Relaxed crystal structures

K2HgSiTe4 (I-42m), relaxed in r2SCAN:
{"group": "I-42m", "cell": {"a": 8.619, "c": 7.274}, "sites": [["K", "4c", 0, 0.5, 0], ["Hg", "2a", 0, 0, 0], ["Si", "2b", 0, 0, 0.5], ["Te", "8i", 0.1649, 0.1649, 0.2848]]}

KLaTe2 (R-3m), relaxed in HSEsol:
{"group": "R-3m", "cell": {"a": 4.655, "c": 24.258}, "sites": [["K", "3a", 0, 0, 0], ["La", "3b", 0, 0, 0.5], ["Te", "6c", 0, 0, 0.2394]]}

Ag2BeSiTe4 (I-4), relaxed in r2SCAN:
{"group": "I-4", "cell": {"a": 6.263, "c": 11.451}, "sites": [["Ag", "2a", 0, 0, 0], ["Ag", "2c", 0, 0.5, 0.25], ["Be", "2b", 0, 0, 0.5], ["Si", "2d", 0, 0.5, 0.75], ["Te", "8g", 0.211, 0.2459, 0.6208]]}

Ag2MgGeTe4 (I-42m), relaxed in r2SCAN:
{"group": "I-42m", "cell": {"a": 6.343, "c": 12.726}, "sites": [["Ag", "4d", 0, 0.5, 0.25], ["Mg", "2a", 0, 0, 0], ["Ge", "2b", 0, 0, 0.5], ["Te", "8i", 0.235, 0.235, 0.3774]]}

Ag2MgGeTe4 (I-4), relaxed in r2SCAN:
{"group": "I-4", "cell": {"a": 6.41, "c": 12.441}, "sites": [["Ag", "2a", 0, 0, 0], ["Ag", "2c", 0, 0.5, 0.25], ["Mg", "2b", 0, 0, 0.5], ["Ge", "2d", 0, 0.5, 0.75], ["Te", "8g", 0.2377, 0.2648, 0.629]]}

AgAlTe2 (P-4m2), relaxed in r2SCAN:
{"group": "P-4m2", "cell": {"a": 4.327, "c": 6.56}, "sites": [["Ag", "1a", 0, 0, 0], ["Al", "1c", 0.5, 0.5, 0.5], ["Te", "2g", 0, 0.5, 0.2656]]}
